Relaxed structures from a DFT study of these cases:
- N on O's site with added F near the interface of amorphous SiO2 on amorphous InGaZnO4 (model 2)
- N on O's site near the interface of amorphous SiO2 on amorphous InGaZnO4 (model 2)

They can include metastable forms and reference structures, such as a clean host or a free molecule. Learned potentials proposed many of the starting structures, and made any amorphous part.

A periodic cell (FGa20In20NO149Si35Zn20, charge +2), relaxed in r2SCAN:
246
Lattice="11 0 0 0 11 0 0 0 26.7144" pbc="T T T"
In 8.419 5.839 0.012
In 0.005 9.122 0.033
Zn 9.06 1.251 0.209
O 7.022 1.529 0.181
O 3.562 9.111 0.156
Zn 10.816 3.593 0.501
O 7.266 4.021 0.507
O 6.736 6.949 0.718
Zn 5.897 0.196 0.858
O 6.818 9.531 0.87
O 9.754 10.646 1.001
Ga 2.567 10.57 1.087
Zn 2.683 7.617 1.201
O 9.758 7.937 1.283
O 3.98 6.286 1.632
O 4.255 0.155 1.741
Zn 2.47 2.558 1.663
O 9.654 2.529 1.798
O 1.469 9.233 1.805
O 1.146 4.128 1.886
O 9.126 5.424 2.015
O 1.654 0.904 2.169
In 8.499 9.329 2.242
Zn 10.755 6.673 2.269
Zn 10.608 0.77 2.426
In 7.931 3.518 2.512
In 5.738 6.709 2.544
O 1.518 6.881 2.942
O 3.546 3.331 3.01
In 2.858 5.265 3.083
O 6.684 2.112 3.407
O 7.477 7.721 3.409
Ga 4.601 10.33 3.381
In 0.077 3.6 3.555
O 6.812 5.131 3.604
Ga 1.689 8.661 3.611
O 8.949 10.888 3.576
Ga 8.534 6.091 3.735
O 3.607 8.803 3.659
O 6.391 10.266 3.742
Zn 4.874 2.42 3.995
Zn 1.928 0.893 4.258
O 0.155 1.706 4.271
O 9.232 4.163 4.279
O 10.081 6.888 4.335
Ga 7.391 0.742 4.439
O 4.478 6.253 4.361
O 3.88 0.661 4.462
O 0.95 10.066 4.618
O 1.569 4.64 4.977
Zn 10.123 0.133 5.138
Zn 6.945 8.741 5.053
Ga 5.803 5.171 5.281
Ga 3.785 7.707 5.391
O 1.877 7.855 5.493
O 4.657 3.656 5.634
O 8.664 1.39 5.746
In 0.379 6.353 5.859
O 5.098 8.986 5.931
Ga 2.801 3.649 6.042
O 6.74 6.719 6.069
O 6.202 0.981 6.171
O 2.299 1.866 6.243
In 9.133 3.333 6.203
O 8.307 9.586 6.166
O 7.159 4.195 6.394
In 4.378 10.988 6.405
Ga 1.113 9.521 6.459
O 10.993 0.01 6.922
O 9.643 5.355 6.911
O 4.113 6.631 6.964
Zn 6.105 2.743 7.146
O 2.729 9.913 7.237
Zn 7.875 0.317 7.266
Ga 7.845 5.821 7.26
Ga 0.825 1.568 7.364
Zn 5.675 7.738 7.429
O 10.909 8.402 7.508
O 10.685 3.007 7.627
Ga 9.069 8.811 7.622
O 2.831 4.041 7.849
O 1.281 6.172 7.821
Ga 3.077 5.877 8.236
Zn 10.983 4.767 8.408
O 8.267 7.34 8.376
O 4.496 0.599 8.469
O 7.629 1.892 8.507
Zn 3.411 2.337 8.66
O 8.301 10.017 8.865
O 1.676 1.418 9.017
O 5.321 3.133 8.989
O 7.243 5.183 8.983
O 5.425 8.687 9.004
Ga 0.649 7.628 9.148
In 3.583 9.686 9.116
O 2.527 7.769 9.58
O 10.562 6.23 9.706
In 5.992 1.192 9.818
O 4.126 5.722 9.816
Ga 8.733 5.989 9.847
Ga 8.636 2.554 9.929
Ga 5.702 4.716 9.87
O 9.985 1.324 10.078
Zn 9.664 10.431 10.18
In 6.983 8.828 10.347
Ga 0.674 1.807 10.444
O 9.216 4.189 10.53
O 0.056 9.036 10.451
N 3.603 2.663 10.729
F 1.021 3.705 10.84
O 3.279 10.534 10.95
Ga 3.677 7.132 11.1
O 8.054 7.064 11.186
O 6.01 10.58 11.191
O 7.425 2.008 11.252
O 4.446 2.113 11.411
Ga 2.717 4.091 11.707
O 5.974 4.742 11.702
O 8.548 9.714 11.684
In 1.475 9.96 11.742
O 5.359 7.858 11.776
O 0.967 1.076 12.057
Zn 10.064 4.701 12.205
O 2.966 5.779 12.279
O 2.773 8.284 12.349
In 9.66 8.07 12.365
In 7.388 0.296 12.637
Zn 6.97 3.37 12.646
O 10.817 6.386 12.616
In 4.37 9.755 12.624
In 6.717 6.411 12.762
Zn 1.46 7.076 13.239
O 2.596 3.45 13.396
O 0.356 9.023 13.418
O 8.213 4.672 13.533
O 6.223 1.975 13.669
O 10.382 3.394 13.73
O 2.432 10.571 13.776
O 8.936 0.657 13.871
In 1.007 2.032 13.897
O 8.188 7.511 13.866
O 5.66 10.57 14.052
In 3.455 5.093 14.351
O 5.288 6.235 14.376
Si 1.189 9.907 14.544
Si 9.197 4.004 14.701
Si 5.614 1.036 14.825
O 0.169 0.107 14.996
O 2.157 6.55 15.108
Si 9.521 10.955 15.165
O 4.13 1.482 15.283
O 9.055 9.424 15.33
Si 8.19 8.072 15.393
O 8.277 2.978 15.53
O 4.057 8.24 15.617
O 1.677 2.531 15.714
Si 5.33 7.245 15.693
O 9.879 4.98 15.811
O 6.614 8.188 15.767
O 1.519 9.003 15.825
O 6.578 1.063 16.136
Si 2.559 7.805 16.098
Si 3.179 2.417 16.182
O 3.931 3.974 16.163
O 9.173 0.715 16.536
O 8.822 7.173 16.546
Si 7.966 1.782 16.581
O 5.16 6.205 16.921
Si 9.414 5.803 17.144
Si 4.702 4.749 17.448
O 3.167 1.972 17.709
O 2.6 7.527 17.664
O 5.947 3.872 17.891
O 8.283 4.994 17.953
O 7.961 2.347 18.084
O 10.573 6.194 18.192
O 0.743 0.817 18.418
Si 7.422 3.783 18.574
O 3.653 4.88 18.635
Si 2.006 1.803 18.822
Si 2.596 7.955 19.234
O 1.396 3.234 19.254
O 9.852 9.809 19.266
O 3.014 9.492 19.477
Si 10.849 0.078 19.574
Si 10.87 6.591 19.749
O 1.135 7.586 19.784
O 2.873 1.119 20.007
O 3.655 7.069 20.049
Si 3.82 5.477 20.149
O 7.401 3.842 20.174
O 9.934 1.172 20.366
O 0.158 5.198 20.54
O 9.692 7.463 20.456
Si 2.553 10.632 20.548
Si 9.284 9.027 20.619
O 0.956 10.516 20.627
Si 1.279 4.027 20.663
O 5.299 5.26 20.672
O 2.692 4.743 21.03
O 7.692 9.091 20.974
Si 6.516 4.487 21.37
Si 9.395 0.632 21.807
O 0.999 2.89 21.775
O 7.773 0.587 21.908
O 9.817 10.018 21.851
O 3.17 10.509 22.007
O 7.364 5.546 22.209
Si 7.231 10.062 22.222
O 5.875 3.313 22.264
O 5.64 9.937 22.312
O 10.048 1.558 22.958
Si 4.395 10.666 23.022
Si 0.474 2.306 23.173
O 9.646 5.039 23.349
O 4.857 1.167 23.379
O 8.86 7.459 23.352
Si 8.288 5.936 23.472
Si 5.307 2.686 23.612
O 7.82 9.768 23.717
O 1.408 1.262 24.017
O 3.965 3.44 24.182
O 0.501 3.536 24.212
O 0.965 6.077 24.247
Si 10.805 4.959 24.442
Si 8.884 8.725 24.361
O 3.906 9.99 24.4
O 6.462 2.853 24.753
O 3.228 7.412 24.816
O 10.305 9.274 24.826
O 7.567 5.67 24.866
Si 2.059 6.438 25.381
O 5.603 8.369 25.435
Si 4.023 8.718 25.371
Si 1.233 1.314 25.634
Si 3.475 3.594 25.707
O 8.192 8.201 25.773
O 2.743 5.017 25.915
O 10.257 4.987 25.994
O 10.814 1.887 26.172
O 2.413 2.402 26.244
O 1.542 10.858 26.265
Si 6.379 2.972 26.364
Si 6.765 8.29 26.518
O 1.298 7.212 26.587
O 4.773 3.251 26.676

A periodic cell (FGa20In20NO149Si35Zn20, charge -1, net moment 1 μB), relaxed in r2SCAN:
246
Lattice="11 0 0 0 11 0 0 0 26.7144" pbc="T T T"
In 8.401 5.875 0.092
In 0.027 9.06 0.054
Zn 9.039 1.162 0.236
O 7.033 1.497 0.172
O 3.507 9.082 0.15
O 7.238 4.013 0.51
Zn 10.71 3.546 0.571
O 6.714 7.02 0.741
O 6.847 9.608 0.944
O 9.779 10.556 1
Ga 2.581 10.545 1.12
Zn 2.676 7.59 1.247
O 9.736 7.799 1.226
Zn 6.08 0.375 1.388
O 3.977 6.255 1.639
Zn 2.346 2.546 1.698
O 4.261 0.059 1.827
O 9.557 2.434 1.784
O 1.444 9.201 1.812
O 1.025 4.081 1.955
O 9.088 5.336 2.054
O 1.641 0.855 2.167
Zn 10.729 6.558 2.292
In 8.525 9.213 2.267
Zn 10.581 0.715 2.449
In 7.877 3.443 2.54
In 5.721 6.682 2.575
O 3.598 3.34 2.834
O 1.504 6.838 2.903
In 2.854 5.233 3.123
O 6.589 1.876 3.18
O 7.482 7.643 3.441
Ga 4.538 10.242 3.488
O 8.917 10.812 3.54
O 6.75 5.057 3.587
Ga 1.627 8.603 3.635
In 0.017 3.586 3.698
O 3.538 8.728 3.667
Ga 8.496 5.976 3.801
O 6.349 10.192 3.756
Zn 4.809 2.354 3.921
O 0.126 1.635 4.212
Zn 1.891 0.831 4.311
O 10.079 6.782 4.306
O 9.125 4.078 4.355
O 4.443 6.252 4.372
O 3.852 0.624 4.506
Ga 7.346 0.663 4.45
O 0.885 10.027 4.614
O 1.559 4.594 4.947
Zn 6.9 8.68 5.121
Zn 10.058 0.106 5.151
Ga 5.732 5.137 5.295
Ga 3.72 7.693 5.446
O 4.586 3.609 5.45
O 1.799 7.821 5.475
O 8.622 1.401 5.623
In 0.297 6.312 5.922
O 5.021 9.011 5.939
Ga 2.794 3.576 6.01
O 6.675 6.754 6.051
O 8.313 9.607 6.112
O 6.186 0.973 6.201
O 2.268 1.8 6.214
In 9.037 3.289 6.424
O 7.031 4.238 6.375
In 4.326 0.05 6.512
Ga 1.052 9.501 6.472
O 10.957 0.019 6.919
O 9.557 5.356 6.921
O 4.028 6.629 6.983
O 2.67 9.891 7.236
Zn 7.878 0.404 7.305
Zn 6.172 2.704 7.26
Ga 7.782 5.862 7.263
Ga 0.843 1.536 7.426
O 10.876 3.103 7.504
Zn 5.576 7.708 7.482
O 10.847 8.395 7.507
Ga 9.008 8.845 7.617
O 2.983 4.032 7.746
O 1.256 6.184 7.771
O 8.046 2.26 8.138
Ga 3.034 5.828 8.333
O 8.174 7.406 8.367
Zn 0.143 4.709 8.547
O 4.381 0.63 8.565
O 8.277 10.104 8.819
Zn 3.285 2.484 8.86
O 5.444 3.063 8.998
O 7.21 5.21 8.951
O 5.398 8.784 8.985
O 1.611 1.381 9.095
Ga 0.612 7.579 9.138
In 3.516 9.689 9.137
O 2.479 7.777 9.578
O 4.381 5.938 9.686
O 10.482 6.199 9.681
Ga 8.535 2.554 9.884
Ga 5.695 4.657 9.879
F 1.968 4.942 9.879
Ga 8.668 5.933 9.874
O 9.898 1.325 10.09
Zn 9.65 10.445 10.164
In 6.926 8.874 10.34
In 5.266 1.367 10.387
O 10.991 8.981 10.452
Ga 0.597 1.821 10.557
O 9.011 4.183 10.631
O 3.68 2.655 10.8
O 3.287 10.514 11.011
O 7.265 1.963 11.144
Ga 3.713 7.043 11.09
O 8.036 7.097 11.169
O 5.894 10.588 11.317
N 0.814 3.483 11.373
Ga 2.649 3.899 11.613
O 8.499 9.715 11.646
O 6.003 4.741 11.703
In 1.461 9.881 11.727
O 5.365 7.856 11.821
Zn 10.367 4.585 12.04
O 0.765 0.847 12.128
O 3.07 5.641 12.231
In 9.659 8.051 12.311
O 2.749 8.186 12.314
In 7.397 0.294 12.601
Zn 7.03 3.366 12.593
O 10.77 6.352 12.645
In 4.341 9.665 12.709
In 6.764 6.389 12.755
Zn 1.485 6.92 13.133
O 2.747 3.332 13.431
O 0.319 8.991 13.397
O 6.184 1.95 13.609
O 8.091 4.696 13.622
In 1.007 2.089 13.79
O 10.309 3.367 13.79
O 2.471 10.433 13.816
O 8.891 0.636 13.906
O 8.196 7.558 13.879
O 5.662 10.532 14.107
In 3.562 5.033 14.215
O 5.338 6.223 14.388
Si 1.164 9.84 14.528
Si 9.145 4.035 14.696
Si 5.619 1.015 14.804
O 0.17 0.044 15.018
O 2.212 6.455 15.053
Si 9.531 10.953 15.182
O 4.145 1.453 15.298
Si 8.174 8.087 15.407
O 9.027 9.442 15.426
O 8.236 3.027 15.583
O 4.044 8.207 15.616
O 1.636 2.442 15.683
Si 5.328 7.224 15.693
O 9.846 5.001 15.823
O 6.597 8.184 15.801
O 1.466 8.892 15.8
Si 2.54 7.72 16.035
O 6.588 1.074 16.121
Si 3.15 2.408 16.116
O 3.917 3.96 16.143
O 9.198 0.756 16.543
Si 7.967 1.794 16.578
O 8.779 7.183 16.586
O 5.151 6.189 16.934
Si 9.381 5.806 17.145
Si 4.682 4.721 17.416
O 2.575 7.454 17.622
O 3.143 2.002 17.671
O 5.932 3.862 17.896
O 8.274 4.991 17.996
O 7.94 2.329 18.105
O 10.55 6.187 18.199
O 0.736 0.808 18.394
Si 7.403 3.77 18.576
O 3.657 4.841 18.637
Si 2.001 1.8 18.778
Si 2.591 7.917 19.17
O 1.378 3.209 19.269
O 9.849 9.8 19.259
O 3.006 9.461 19.41
Si 10.854 0.068 19.549
Si 10.869 6.577 19.742
O 1.142 7.562 19.771
O 2.878 1.094 19.95
O 3.656 7.053 20.01
Si 3.82 5.461 20.132
O 7.37 3.831 20.185
O 9.952 1.167 20.35
O 0.153 5.185 20.544
O 9.708 7.46 20.472
Si 2.566 10.605 20.486
Si 9.295 9.021 20.619
O 0.969 10.493 20.591
Si 1.274 4.014 20.67
O 5.284 5.263 20.712
O 2.686 4.74 21.022
O 7.705 9.081 20.981
Si 6.494 4.462 21.392
Si 9.4 0.631 21.786
O 1.004 2.889 21.799
O 9.834 10.022 21.837
O 7.775 0.583 21.864
O 3.212 10.482 21.932
Si 7.248 10.062 22.227
O 5.841 3.274 22.262
O 7.345 5.493 22.267
O 5.661 9.904 22.334
O 10.034 1.56 22.94
Si 4.388 10.625 23.01
Si 0.461 2.298 23.192
O 4.848 1.124 23.377
O 9.645 5.079 23.39
O 8.778 7.475 23.363
Si 8.264 5.936 23.522
Si 5.296 2.646 23.626
O 7.872 9.822 23.711
O 1.381 1.244 24.028
O 3.949 3.39 24.191
O 0.457 3.52 24.23
O 0.986 6.036 24.274
O 3.836 9.925 24.344
Si 8.873 8.732 24.387
Si 10.794 4.953 24.494
O 6.467 2.826 24.744
O 3.274 7.36 24.832
O 10.33 9.198 24.827
O 7.569 5.687 24.926
Si 2.091 6.4 25.403
Si 4.008 8.71 25.385
O 5.604 8.461 25.47
Si 1.215 1.285 25.658
Si 3.476 3.543 25.729
O 8.156 8.28 25.794
O 2.766 4.978 25.929
O 10.236 4.97 26.035
O 10.79 1.849 26.182
O 2.387 2.382 26.244
O 1.552 10.834 26.272
Si 6.392 2.932 26.369
O 1.321 7.18 26.588
Si 6.749 8.393 26.58
O 4.781 3.189 26.661

A periodic cell (FGa20In20NO149Si35Zn20, charge -2), relaxed in r2SCAN:
246
Lattice="11 0 0 0 11 0 0 0 26.7144" pbc="T T T"
In 0.088 9.058 0.04
In 8.486 5.915 0.144
O 3.559 9.075 0.124
Zn 9.09 1.194 0.231
O 7.082 1.51 0.189
O 7.309 4.036 0.5
Zn 10.765 3.577 0.625
O 6.71 7.026 0.655
O 6.888 9.636 0.89
O 9.847 10.573 0.954
Ga 2.633 10.551 1.096
Zn 2.688 7.591 1.243
O 9.795 7.8 1.212
Zn 6.165 0.404 1.467
O 3.966 6.258 1.661
O 4.307 0.06 1.798
O 9.595 2.447 1.78
Zn 2.368 2.562 1.762
O 1.524 9.198 1.809
O 1.049 4.074 2.045
O 1.68 0.851 2.15
O 9.094 5.379 2.129
In 8.575 9.261 2.198
Zn 10.625 0.759 2.442
Zn 10.66 6.597 2.459
In 5.759 6.66 2.502
In 7.951 3.5 2.553
O 3.643 3.373 2.857
O 1.498 6.852 2.929
O 6.644 1.919 3.188
In 2.86 5.256 3.179
O 7.5 7.704 3.276
O 6.712 4.999 3.486
Ga 4.587 10.255 3.459
O 8.989 10.869 3.48
Ga 1.704 8.576 3.657
O 3.609 8.733 3.702
O 6.407 10.264 3.666
In 0.058 3.646 3.835
Zn 4.857 2.378 3.933
Ga 8.396 6.065 4.035
O 0.209 1.654 4.223
Zn 1.953 0.82 4.282
Ga 7.421 0.696 4.442
O 9.136 4.125 4.434
O 4.5 6.253 4.381
O 10.077 6.794 4.426
O 3.909 0.63 4.477
O 0.966 9.996 4.607
O 1.613 4.643 5.02
Zn 6.986 8.694 4.985
Zn 10.101 0.116 5.138
Ga 5.789 5.087 5.211
O 4.597 3.615 5.497
Ga 3.862 7.715 5.452
O 8.691 1.454 5.613
O 7.131 6.604 5.553
O 1.932 7.763 5.571
O 5.188 9.02 5.911
O 8.346 9.727 5.945
Ga 2.819 3.613 6.07
O 6.236 1.01 6.195
O 2.422 1.803 6.225
In 0.215 6.437 6.173
O 7 4.248 6.42
In 4.367 0.13 6.51
In 9.096 3.345 6.482
Ga 1.124 9.468 6.462
O 0.027 10.986 6.9
O 4.376 6.689 7.003
O 9.536 5.399 7.109
Ga 7.745 5.896 7.195
O 2.749 9.946 7.192
Zn 7.94 0.469 7.273
Zn 6.184 2.71 7.313
O 0.043 3.089 7.294
O 10.796 8.32 7.269
Ga 0.955 1.482 7.364
Ga 9.025 8.896 7.425
Zn 5.787 7.991 7.547
O 2.869 4.186 7.828
O 7.786 7.645 8.011
O 8.081 2.32 8.121
O 1.259 6.227 8.105
Ga 3.179 6.151 8.284
O 4.449 0.744 8.569
Zn 0.881 4.308 8.586
O 8.469 10.158 8.703
Zn 3.39 2.564 8.936
O 7.097 5.418 8.927
O 1.735 1.412 9.032
O 5.435 3.086 9.046
O 5.453 9.078 9.023
In 3.499 9.89 9.177
O 2.794 7.904 9.385
Ga 0.815 7.625 9.458
Ga 8.635 2.624 9.839
O 4.161 5.779 9.801
Ga 5.648 4.701 9.887
Ga 8.574 5.973 9.904
Zn 9.953 10.483 9.943
O 10.013 1.425 10.026
O 10.171 6.931 10.085
O 0.57 9.415 10.083
In 7.08 8.952 10.239
Ga 0.701 2.049 10.449
O 9.161 4.293 10.406
In 5.234 1.33 10.539
N 1.092 3.886 10.493
O 3.739 2.722 10.973
F 1.526 6.581 10.97
O 7.402 1.996 11.104
O 3.494 10.787 11.079
Ga 3.527 7.126 11.174
O 7.868 7.14 11.176
Zn 10.824 5.067 11.315
O 8.782 9.702 11.446
O 6.131 10.575 11.372
Ga 2.651 4.072 11.547
O 6.228 4.703 11.626
O 5.32 7.825 11.751
In 1.58 10.103 11.832
O 0.847 1.089 11.996
O 3.558 5.554 12.246
In 9.649 7.873 12.293
O 2.824 8.462 12.349
In 7.763 0.332 12.396
Zn 7.02 3.303 12.637
In 4.548 9.629 12.59
In 6.57 6.411 12.72
O 10.496 6.073 12.882
O 0.038 9.223 13.213
O 6.193 1.728 13.413
O 2.011 3.829 13.377
In 1.062 1.89 13.879
O 10.343 3.173 13.928
O 7.95 4.406 13.906
O 8.038 7.465 13.883
O 1.933 10.817 14.017
Zn 0.46 5.083 14.174
In 3.444 5.144 14.227
O 8.383 0.091 14.263
O 5.217 10.481 14.304
O 5.309 6.148 14.489
Si 0.756 9.846 14.537
Si 5.458 1.016 14.672
Si 9.11 3.747 14.797
O 4.029 1.795 14.958
O 1.922 6.15 15.271
O 10.759 10.86 15.345
O 3.763 8.048 15.429
Si 7.962 7.801 15.461
Si 9.174 10.553 15.519
O 1.183 8.691 15.574
O 1.612 2.629 15.712
Si 5.139 7.241 15.696
O 8.47 2.696 15.844
O 9.947 4.851 15.801
O 6.412 8.2 15.803
O 9.017 8.964 15.774
Si 2.274 7.594 15.945
O 6.264 1.229 16.083
Si 3.141 2.518 16.083
O 3.886 4.052 16.195
O 8.277 6.63 16.541
Si 7.702 1.584 16.72
O 8.64 0.282 16.859
O 4.898 6.352 17.034
Si 9.368 5.609 17.137
Si 4.738 4.799 17.41
O 3.202 1.893 17.564
O 6.185 4.163 17.579
O 2.375 7.551 17.555
O 8.683 4.561 18.147
O 10.475 6.362 18.061
O 7.566 2.139 18.242
O 0.772 0.788 18.364
Si 7.389 3.703 18.565
Si 2.067 1.762 18.703
O 3.94 4.632 18.788
Si 2.53 7.913 19.108
O 1.467 3.188 19.185
O 9.92 9.776 19.248
O 2.975 9.439 19.405
Si 10.89 0.069 19.535
Si 10.821 6.58 19.648
O 3.654 7.016 19.817
O 1.123 7.519 19.789
O 2.948 1.075 19.879
O 7.116 3.943 20.123
Si 3.829 5.466 20.18
O 9.957 1.162 20.309
O 0.072 5.12 20.339
O 9.68 7.442 20.431
Si 2.6 10.613 20.467
Si 1.24 4.004 20.57
Si 9.315 9.017 20.596
O 1.003 10.558 20.611
O 2.583 4.82 20.969
O 5.161 5.414 21.046
O 7.726 9.1 20.958
Si 6.428 4.52 21.464
O 0.986 2.895 21.723
O 7.806 0.593 21.846
Si 9.429 0.631 21.76
O 9.863 10.021 21.807
O 3.272 10.514 21.899
Si 7.285 10.072 22.219
O 5.865 3.256 22.285
O 7.414 5.46 22.291
O 5.701 9.906 22.34
O 10.077 1.555 22.907
Si 4.423 10.627 23.008
Si 0.501 2.307 23.152
O 8.806 7.493 23.334
O 4.892 1.115 23.409
O 9.723 5.112 23.382
Si 8.332 5.946 23.536
Si 5.336 2.638 23.659
O 7.934 9.843 23.691
O 1.423 1.264 24.005
O 3.993 3.389 24.212
O 0.511 3.529 24.183
O 1.061 6.03 24.259
O 3.826 9.909 24.307
Si 8.929 8.742 24.369
Si 10.861 4.959 24.497
O 6.515 2.829 24.76
O 3.355 7.339 24.813
O 10.394 9.185 24.799
O 7.674 5.705 24.954
Si 2.158 6.403 25.391
O 5.66 8.516 25.403
Si 4.056 8.71 25.361
Si 1.261 1.309 25.646
Si 3.527 3.549 25.755
O 8.21 8.309 25.774
O 2.816 4.985 25.942
O 10.314 4.97 26.037
O 10.843 1.885 26.172
O 2.434 2.392 26.248
O 1.602 10.851 26.248
Si 6.453 2.947 26.389
O 1.377 7.206 26.548
Si 6.787 8.419 26.536
O 4.838 3.208 26.678

A periodic cell (FGa20In20NO149Si35Zn20, charge +2), relaxed in r2SCAN:
246
Lattice="11 0 0 0 11 0 0 0 26.7144" pbc="T T T"
In 0.015 9.026 0.023
O 7.034 1.495 0.144
In 8.472 5.838 0.108
O 3.576 9.039 0.142
Zn 9.066 1.159 0.21
Zn 10.789 3.519 0.54
O 7.284 3.986 0.533
O 6.756 6.93 0.734
Zn 5.907 0.193 0.873
O 6.78 9.494 0.886
O 9.758 10.533 0.978
Ga 2.582 10.498 1.059
Zn 2.704 7.544 1.188
O 9.735 7.781 1.241
O 3.978 6.2 1.635
O 4.262 0.072 1.743
Zn 2.414 2.501 1.673
O 9.633 2.43 1.822
O 1.478 9.156 1.777
O 1.089 4.047 1.957
O 1.646 0.816 2.14
O 9.142 5.306 2.11
In 8.483 9.212 2.213
Zn 10.728 6.577 2.33
Zn 10.6 0.671 2.419
In 7.916 3.426 2.544
In 5.74 6.625 2.546
O 1.503 6.807 2.933
O 3.506 3.244 3.025
In 2.83 5.186 3.076
O 6.666 1.977 3.356
O 7.494 7.615 3.414
Ga 4.622 10.232 3.376
O 8.953 10.787 3.518
In 10.995 3.501 3.627
O 6.786 5.037 3.609
Ga 1.702 8.572 3.581
O 3.613 8.71 3.648
Ga 8.512 5.963 3.821
O 6.404 10.162 3.766
Zn 4.873 2.327 3.969
Zn 1.956 0.783 4.176
O 0.171 1.584 4.273
Ga 7.409 0.641 4.413
O 9.167 4.031 4.42
O 4.462 6.184 4.358
O 10.062 6.766 4.414
O 3.913 0.558 4.451
O 0.958 9.96 4.577
O 1.533 4.566 4.994
Zn 6.948 8.638 5.067
Zn 10.091 10.992 5.1
Ga 5.777 5.108 5.287
Ga 3.789 7.644 5.391
O 1.872 7.748 5.498
O 4.656 3.577 5.568
O 8.673 1.285 5.694
Ga 2.832 3.561 5.939
In 0.369 6.239 5.922
O 5.085 8.93 5.948
O 2.356 1.778 6.089
O 6.743 6.687 6.054
O 8.321 9.551 6.107
O 6.196 0.954 6.233
In 9.005 3.171 6.429
O 7.069 4.182 6.414
Ga 1.115 9.388 6.405
In 4.39 10.956 6.434
O 10.977 10.886 6.863
O 9.654 5.131 7.048
O 4.114 6.556 6.96
Ga 0.974 1.353 7.182
O 2.717 9.856 7.193
Zn 7.817 0.324 7.299
Zn 6.097 2.683 7.269
Ga 7.824 5.751 7.258
Zn 5.652 7.691 7.455
O 10.865 8.306 7.453
Ga 9.024 8.791 7.589
O 2.844 3.934 7.746
O 1.309 6.149 7.898
O 10.926 2.814 7.985
O 7.986 2.213 8.188
Ga 3.091 5.708 8.185
O 8.254 7.294 8.308
O 4.453 0.623 8.546
Zn 0.037 4.726 8.584
Zn 3.266 2.367 8.787
O 8.204 10.015 8.805
O 1.707 1.058 8.882
O 5.334 3.108 9.037
O 7.161 5.202 9.008
O 5.317 8.685 9.007
Ga 0.549 7.561 9.101
In 3.511 9.763 9.113
Ga 0.373 1.991 9.681
O 10.46 6.226 9.739
O 4.115 5.83 9.751
Ga 8.642 6.005 9.834
O 2.292 7.985 9.839
Ga 8.439 2.544 9.924
Ga 5.618 4.711 9.9
F 1.438 4.333 10.204
Zn 9.492 10.441 10.186
O 9.803 1.304 10.273
In 5.233 1.408 10.389
In 6.796 8.918 10.387
O 10.747 8.931 10.384
O 9.161 4.147 10.552
O 3.481 2.538 10.796
O 3.131 10.493 11.021
O 7.174 2.021 11.194
Ga 3.621 7.035 11.168
O 7.974 7.111 11.16
In 1.446 9.457 11.444
O 5.751 10.634 11.357
N 1.084 2.301 11.495
Ga 2.553 3.802 11.709
O 5.927 4.784 11.726
O 8.336 9.746 11.68
O 5.265 7.877 11.814
Zn 9.985 4.723 12.189
O 0.803 1.386 12.267
O 2.95 5.576 12.251
In 9.571 8.101 12.302
O 2.72 8.121 12.52
In 7.266 0.322 12.664
Zn 6.927 3.411 12.66
O 10.729 6.402 12.656
In 6.681 6.465 12.747
In 4.2 9.763 12.779
O 0.205 9.247 13.18
Zn 1.44 6.793 13.262
O 2.591 3.385 13.538
O 8.189 4.71 13.511
O 6.056 2.038 13.645
O 2.392 10.649 13.711
O 8.849 0.728 13.846
O 10.362 3.46 13.814
O 8.168 7.55 13.869
O 5.585 10.623 14.137
In 0.979 2.217 14.295
In 3.558 5.039 14.291
O 5.321 6.248 14.395
Si 1.108 9.959 14.356
Si 9.15 4.104 14.724
Si 5.534 1.099 14.861
O 0.135 0.17 14.951
Si 9.471 0.027 15.127
O 2.195 6.442 15.113
O 9.022 9.493 15.314
O 4.058 1.52 15.373
Si 8.149 8.14 15.385
O 3.998 8.282 15.484
O 1.397 8.905 15.542
O 8.215 3.094 15.552
Si 5.294 7.322 15.661
O 6.564 8.286 15.723
O 9.834 5.1 15.809
Si 2.502 7.812 15.976
O 6.542 1.179 16.138
O 1.7 2.681 16.07
O 4.027 4.028 16.202
Si 3.252 2.51 16.353
O 9.153 0.821 16.489
Si 7.935 1.877 16.589
O 8.735 7.253 16.577
O 5.118 6.343 16.935
Si 9.414 5.913 17.163
Si 4.743 4.866 17.469
O 2.551 7.694 17.567
O 3.338 2.04 17.871
O 6.021 4.041 17.902
O 8.384 5.057 18.049
O 7.957 2.419 18.1
O 10.618 6.336 18.143
O 0.849 0.883 18.46
Si 7.465 3.866 18.62
O 3.684 4.935 18.651
Si 2.102 1.869 18.914
Si 2.627 8.047 19.156
O 9.911 9.885 19.242
O 1.47 3.296 19.311
O 3.03 9.584 19.434
Si 10.914 0.141 19.584
Si 10.913 6.671 19.719
O 1.203 7.631 19.77
O 3.729 7.169 19.925
O 2.909 1.176 20.134
Si 3.842 5.582 20.146
O 7.396 3.893 20.217
O 9.985 1.235 20.361
O 9.74 7.539 20.431
O 0.155 5.261 20.494
Si 9.325 9.097 20.589
Si 2.586 10.658 20.581
Si 1.303 4.127 20.692
O 5.302 5.342 20.716
O 0.989 10.55 20.654
O 7.732 9.15 20.934
O 2.687 4.909 21.041
Si 6.489 4.515 21.412
Si 9.424 0.687 21.794
O 1.029 3.012 21.83
O 9.846 10.075 21.83
O 7.801 0.633 21.892
O 3.208 10.443 22.025
Si 7.277 10.099 22.203
O 5.82 3.316 22.251
O 7.333 5.527 22.307
O 5.688 9.945 22.304
O 10.076 1.605 22.946
Si 4.435 10.641 23.032
Si 0.501 2.341 23.192
O 4.876 1.149 23.388
O 9.634 5.021 23.41
O 8.837 7.452 23.367
Si 8.283 5.93 23.544
Si 5.302 2.676 23.615
O 7.875 9.799 23.691
O 1.426 1.268 24.011
O 3.951 3.404 24.194
O 0.496 3.516 24.288
O 0.96 6.046 24.251
Si 8.894 8.728 24.362
O 3.959 9.958 24.409
Si 10.798 4.94 24.498
O 6.469 2.873 24.742
O 3.233 7.376 24.776
O 10.339 9.227 24.813
O 7.604 5.693 24.961
Si 2.074 6.402 25.364
O 5.61 8.289 25.421
Si 4.039 8.665 25.354
Si 1.246 1.276 25.634
Si 3.482 3.561 25.725
O 8.191 8.263 25.782
O 2.756 4.99 25.919
O 10.279 4.962 26.059
O 10.822 1.82 26.196
O 1.576 10.813 26.232
O 2.414 2.375 26.263
Si 6.401 2.958 26.361
Si 6.76 8.263 26.518
O 1.32 7.175 26.572
O 4.79 3.22 26.678
